Relaxed structures: Pm-3m ScPt(111) on P63/mmc MoTe2(0001)

4 cells of ScPt(111) on 7 of MoTe2(0001), with [1-10] along [5-4-10]; the film is strained by +1.1% and +1.1% in the plane and −0.7% along its normal. The learned potential PET-MAD placed the film on the substrate, for up to three pairs of terminations. DFT then relaxed up to 6 Å on each side of the interface, with the rest of the substrate held and the rest of the film rigid, and the same atoms of each slab alone.

The interface (28 Mo, 28 Pt, 28 Sc and 56 Te atoms), relaxed in r2SCAN+rVV10:
140
Lattice="-1.7729 9.2123 0 -7.0916 -6.1415 0 0 0 53.76" pbc="T T F"
Te -7.097 -2.047 7.408
Te -3.551 -2.047 7.408
Te -5.324 1.024 7.408
Te -1.778 1.024 7.408
Te -7.097 4.094 7.408
Te -3.551 4.094 7.408
Te -1.778 7.165 7.408
Mo -7.099 -4.094 9.197
Mo -5.326 -1.023 9.197
Mo -1.78 -1.023 9.197
Mo -7.099 2.048 9.197
Mo -3.553 2.048 9.197
Mo -5.326 5.119 9.197
Mo -1.78 5.119 9.197
Te -7.098 -2.047 10.991
Te -3.552 -2.047 10.991
Te -5.325 1.023 10.991
Te -1.779 1.023 10.991
Te -7.098 4.094 10.991
Te -3.552 4.094 10.991
Te -1.779 7.165 10.991
Te -7.092 -4.094 14.469
Te -5.319 -1.024 14.469
Te -1.773 -1.024 14.469
Te -7.092 2.047 14.469
Te -3.546 2.047 14.469
Te -5.319 5.118 14.469
Te -1.773 5.118 14.469
Mo -7.092 -2.047 16.264
Mo -3.546 -2.047 16.264
Mo -5.319 1.024 16.264
Mo -1.773 1.024 16.264
Mo -7.092 4.094 16.264
Mo -3.546 4.094 16.264
Mo -1.773 7.165 16.264
Te -7.092 -4.094 18.059
Te -5.319 -1.024 18.059
Te -1.773 -1.024 18.059
Te -7.092 2.047 18.059
Te -3.546 2.047 18.059
Te -5.319 5.118 18.059
Te -1.773 5.118 18.059
Te -7.092 -2.047 21.588
Te -3.546 -2.047 21.588
Te -5.319 1.024 21.588
Te -1.773 1.024 21.588
Te -7.092 4.094 21.588
Te -3.546 4.094 21.588
Te -1.773 7.165 21.588
Mo -7.092 -4.094 23.384
Mo -5.319 -1.024 23.384
Mo -1.773 -1.024 23.384
Mo -7.092 2.047 23.384
Mo -3.546 2.047 23.384
Mo -5.319 5.118 23.384
Mo -1.773 5.118 23.384
Te -7.092 -2.047 25.179
Te -3.546 -2.047 25.179
Te -5.319 1.024 25.179
Te -1.773 1.024 25.179
Te -7.092 4.094 25.179
Te -3.546 4.094 25.179
Te -1.773 7.165 25.179
Te -7.088 -4.077 28.637
Te -5.352 -1.011 28.638
Te -3.563 2.044 28.647
Te -7.108 2.056 28.648
Te -5.324 5.121 28.65
Te -1.784 5.101 28.641
Te -1.785 -1.02 28.654
Mo -3.596 -2.035 30.425
Mo -5.347 1.018 30.441
Mo -1.764 1.055 30.425
Mo -7.106 4.111 30.439
Mo -3.546 4.085 30.442
Mo -1.774 7.134 30.428
Mo -7.104 -2.045 30.45
Te -1.786 -1.018 32.163
Te -7.125 2.049 32.239
Te -3.546 2.035 32.239
Te -5.325 5.143 32.235
Te -7.081 -4.087 32.263
Te -5.35 -1 32.265
Te -1.794 5.096 32.266
Pt -5.354 -4.081 34.653
Pt -6.243 0.484 34.654
Pt -2.614 3.572 34.66
Pt -1.801 -1.045 34.759
Sc -7.091 -2.043 35.216
Sc -3.55 1.041 35.24
Sc -7.99 2.54 35.243
Sc -4.461 5.612 35.236
Pt -4.413 -1.503 36.34
Pt -0.877 1.497 36.325
Pt -5.337 3.054 36.299
Pt -1.828 6.133 36.326
Sc -5.323 -4.084 37.202
Sc -6.227 0.512 37.204
Sc -2.661 3.571 37.204
Sc -1.783 -1.029 37.301
Pt -7.093 -2.027 38.05
Pt -3.577 1.054 38.113
Pt -7.958 2.597 38.113
Pt -4.441 5.6 38.115
Sc -4.454 -1.543 39.044
Sc -0.893 1.545 39.038
Sc -5.329 3.068 39.033
Sc -1.773 6.131 39.036
Pt -5.328 -4.101 39.993
Pt -1.782 -1.03 39.993
Pt -6.215 0.506 39.993
Pt -2.669 3.576 39.993
Sc -7.101 -2.053 40.934
Sc -3.555 1.017 40.934
Sc -7.987 2.553 40.934
Sc -4.442 5.623 40.934
Pt -4.442 -1.543 41.89
Pt -0.897 1.528 41.89
Pt -5.329 3.063 41.89
Pt -1.783 6.134 41.89
Sc -5.328 -4.105 42.769
Sc -1.782 -1.034 42.769
Sc -6.215 0.501 42.769
Sc -2.669 3.572 42.769
Pt -7.103 -2.06 43.734
Pt -3.558 1.011 43.734
Pt -7.99 2.546 43.734
Pt -4.444 5.617 43.734
Sc -4.442 -1.547 44.673
Sc -0.896 1.524 44.673
Sc -5.329 3.059 44.673
Sc -1.783 6.13 44.673
Pt -5.335 -4.108 45.498
Pt -1.789 -1.037 45.498
Pt -6.221 0.498 45.498
Pt -2.675 3.569 45.498
Sc -7.103 -2.057 46.392
Sc -3.557 1.014 46.392
Sc -7.989 2.549 46.392
Sc -4.443 5.62 46.392

The strained slab of Pm-3m ScPt(111) alone (28 Pt and 28 Sc atoms), relaxed in r2SCAN+rVV10:
56
Lattice="-1.7729 9.2123 0 -7.0916 -6.1415 0 0 0 25.6" pbc="T T F"
Pt -5.334 -4.094 6.991
Pt -1.789 -1.023 6.991
Pt -6.221 0.512 6.991
Pt -2.675 3.583 6.991
Sc -7.104 -2.038 7.463
Sc -3.559 1.032 7.463
Sc -7.991 2.568 7.463
Sc -4.445 5.639 7.463
Pt -4.444 -1.525 8.56
Pt -0.898 1.546 8.56
Pt -5.331 3.081 8.56
Pt -1.785 6.152 8.56
Sc -5.329 -4.079 9.453
Sc -1.783 -1.009 9.453
Sc -6.215 0.527 9.453
Sc -2.669 3.598 9.453
Pt -7.096 -2.016 10.347
Pt -3.551 1.054 10.347
Pt -7.983 2.59 10.347
Pt -4.437 5.661 10.347
Sc -4.441 -1.52 11.274
Sc -0.896 1.551 11.274
Sc -5.328 3.086 11.274
Sc -1.782 6.157 11.274
Pt -5.329 -4.084 12.229
Pt -1.783 -1.014 12.229
Pt -6.215 0.522 12.229
Pt -2.669 3.593 12.229
Sc -7.101 -2.037 13.17
Sc -3.556 1.034 13.17
Sc -7.988 2.569 13.17
Sc -4.442 5.64 13.17
Pt -4.443 -1.527 14.127
Pt -0.897 1.544 14.127
Pt -5.329 3.08 14.127
Pt -1.784 6.15 14.127
Sc -5.329 -4.089 15.005
Sc -1.783 -1.018 15.005
Sc -6.215 0.517 15.005
Sc -2.669 3.588 15.005
Pt -7.104 -2.044 15.97
Pt -3.558 1.027 15.97
Pt -7.99 2.562 15.97
Pt -4.444 5.633 15.97
Sc -4.443 -1.531 16.909
Sc -0.897 1.54 16.909
Sc -5.329 3.076 16.909
Sc -1.783 6.146 16.909
Pt -5.335 -4.092 17.734
Pt -1.789 -1.021 17.734
Pt -6.222 0.514 17.734
Pt -2.676 3.585 17.734
Sc -7.103 -2.041 18.628
Sc -3.557 1.03 18.628
Sc -7.99 2.565 18.628
Sc -4.444 5.636 18.628

The interface (28 Mo, 28 Pt, 28 Sc and 56 Te atoms), relaxed in r2SCAN+rVV10:
140
Lattice="-1.7729 9.2123 0 -7.0916 -6.1415 0 0 0 53.76" pbc="T T F"
Te -7.097 -2.047 7.3
Te -3.551 -2.047 7.3
Te -5.324 1.024 7.3
Te -1.778 1.024 7.3
Te -7.097 4.094 7.3
Te -3.551 4.094 7.3
Te -1.778 7.165 7.3
Mo -7.099 -4.094 9.09
Mo -5.326 -1.023 9.09
Mo -1.78 -1.023 9.09
Mo -7.099 2.048 9.09
Mo -3.553 2.048 9.09
Mo -5.326 5.119 9.09
Mo -1.78 5.119 9.09
Te -7.098 -2.047 10.884
Te -3.552 -2.047 10.884
Te -5.325 1.023 10.884
Te -1.779 1.023 10.884
Te -7.098 4.094 10.884
Te -3.552 4.094 10.884
Te -1.779 7.165 10.884
Te -7.092 -4.094 14.362
Te -5.319 -1.024 14.362
Te -1.773 -1.024 14.362
Te -7.092 2.047 14.362
Te -3.546 2.047 14.362
Te -5.319 5.118 14.362
Te -1.773 5.118 14.362
Mo -7.092 -2.047 16.157
Mo -3.546 -2.047 16.157
Mo -5.319 1.024 16.157
Mo -1.773 1.024 16.157
Mo -7.092 4.094 16.157
Mo -3.546 4.094 16.157
Mo -1.773 7.165 16.157
Te -7.092 -4.094 17.952
Te -5.319 -1.024 17.952
Te -1.773 -1.024 17.952
Te -7.092 2.047 17.952
Te -3.546 2.047 17.952
Te -5.319 5.118 17.952
Te -1.773 5.118 17.952
Te -7.092 -2.047 21.481
Te -3.546 -2.047 21.481
Te -5.319 1.024 21.481
Te -1.773 1.024 21.481
Te -7.092 4.094 21.481
Te -3.546 4.094 21.481
Te -1.773 7.165 21.481
Mo -7.092 -4.094 23.277
Mo -5.319 -1.024 23.277
Mo -1.773 -1.024 23.277
Mo -7.092 2.047 23.277
Mo -3.546 2.047 23.277
Mo -5.319 5.118 23.277
Mo -1.773 5.118 23.277
Te -7.092 -2.047 25.072
Te -3.546 -2.047 25.072
Te -5.319 1.024 25.072
Te -1.773 1.024 25.072
Te -7.092 4.094 25.072
Te -3.546 4.094 25.072
Te -1.773 7.165 25.072
Te -7.078 -4.103 28.528
Te -5.284 -1 28.548
Te -1.753 -1.001 28.545
Te -7.037 2.08 28.531
Te -3.521 2.066 28.546
Te -5.323 5.169 28.532
Te -1.749 5.144 28.6
Mo -7.001 -2.098 30.336
Mo -5.283 1.041 30.347
Mo -1.755 1.029 30.349
Mo -7.074 4.118 30.336
Mo -3.622 4.104 30.335
Mo -1.719 7.285 30.341
Mo -3.522 -2.011 30.356
Te -1.75 5.143 31.998
Te -7.059 -4.1 32.167
Te -5.311 -1.012 32.174
Te -1.724 -0.998 32.192
Te -7.039 2.099 32.169
Te -3.523 2.091 32.16
Te -5.33 5.146 32.176
Sc -4.307 -2.418 34.695
Sc -0.842 0.603 34.715
Sc -5.222 2.108 34.708
Sc -1.683 5.217 34.878
Pt -6.99 -2.977 35.768
Pt -3.456 0.096 35.778
Pt -7.888 1.642 35.771
Pt -4.356 4.693 35.768
Sc -7.005 4.188 36.54
Sc -6.106 -0.428 36.571
Sc -2.582 2.644 36.568
Sc -3.457 7.26 36.579
Pt -4.341 -2.489 37.448
Pt -0.815 0.586 37.458
Pt -5.236 2.116 37.462
Pt -1.685 5.191 37.547
Sc -7.006 -3.008 38.445
Sc -7.89 1.616 38.45
Sc -4.358 4.671 38.447
Sc -3.465 0.069 38.46
Pt -6.111 -0.423 39.326
Pt -2.572 2.648 39.322
Pt -7.003 4.191 39.306
Pt -3.46 7.257 39.33
Sc -4.362 -2.529 40.312
Sc -0.817 0.542 40.312
Sc -5.249 2.077 40.312
Sc -1.703 5.148 40.312
Pt -7.022 -3.041 41.253
Pt -3.476 0.03 41.253
Pt -7.908 1.566 41.253
Pt -4.362 4.636 41.253
Sc -6.134 -0.487 42.171
Sc -2.588 2.584 42.171
Sc -7.021 4.119 42.171
Sc -3.475 7.19 42.171
Pt -4.364 -2.537 43.184
Pt -0.818 0.534 43.184
Pt -5.25 2.069 43.184
Pt -1.704 5.14 43.184
Sc -7.02 -3.051 44.032
Sc -3.474 0.02 44.032
Sc -7.906 1.555 44.032
Sc -4.36 4.626 44.032
Pt -6.133 -0.494 44.875
Pt -2.587 2.577 44.875
Pt -7.019 4.112 44.875
Pt -3.474 7.183 44.875
Sc -4.359 -2.54 46.044
Sc -0.813 0.53 46.044
Sc -5.246 2.066 46.044
Sc -1.7 5.136 46.044
Pt -7.017 -3.053 46.507
Pt -3.471 0.017 46.507
Pt -7.903 1.553 46.507
Pt -4.357 4.624 46.507

The strained slab of Pm-3m ScPt(111) alone (28 Pt and 28 Sc atoms), relaxed in r2SCAN+rVV10:
56
Lattice="-1.7729 9.2123 0 -7.0916 -6.1415 0 0 0 25.6" pbc="T T F"
Sc -4.318 -2.406 6.934
Sc -0.772 0.665 6.934
Sc -5.204 2.2 6.934
Sc -1.658 5.271 6.934
Pt -6.979 -2.923 7.856
Pt -3.433 0.147 7.856
Pt -7.866 1.683 7.856
Pt -4.32 4.754 7.856
Sc -6.096 -0.375 8.681
Sc -2.55 2.696 8.681
Sc -6.983 4.232 8.681
Sc -3.437 7.302 8.681
Pt -4.328 -2.436 9.576
Pt -0.782 0.635 9.576
Pt -5.214 2.171 9.576
Pt -1.669 5.241 9.576
Sc -6.989 -2.951 10.575
Sc -3.444 0.119 10.575
Sc -7.876 1.655 10.575
Sc -4.33 4.726 10.575
Pt -6.096 -0.37 11.466
Pt -2.55 2.701 11.466
Pt -6.982 4.236 11.466
Pt -3.437 7.307 11.466
Sc -4.337 -2.458 12.434
Sc -0.791 0.613 12.434
Sc -5.223 2.148 12.434
Sc -1.678 5.219 12.434
Pt -6.996 -2.97 13.375
Pt -3.451 0.101 13.375
Pt -7.883 1.637 13.375
Pt -4.337 4.707 13.375
Sc -6.109 -0.416 14.293
Sc -2.563 2.655 14.293
Sc -6.995 4.19 14.293
Sc -3.45 7.261 14.293
Pt -4.338 -2.466 15.306
Pt -0.792 0.605 15.306
Pt -5.225 2.14 15.306
Pt -1.679 5.211 15.306
Sc -6.994 -2.98 16.154
Sc -3.449 0.091 16.154
Sc -7.881 1.626 16.154
Sc -4.335 4.697 16.154
Pt -6.108 -0.423 16.997
Pt -2.562 2.648 16.997
Pt -6.994 4.183 16.997
Pt -3.448 7.254 16.997
Sc -4.334 -2.469 18.166
Sc -0.788 0.601 18.166
Sc -5.22 2.137 18.166
Sc -1.674 5.207 18.166
Pt -6.991 -2.982 18.629
Pt -3.446 0.089 18.629
Pt -7.878 1.624 18.629
Pt -4.332 4.695 18.629
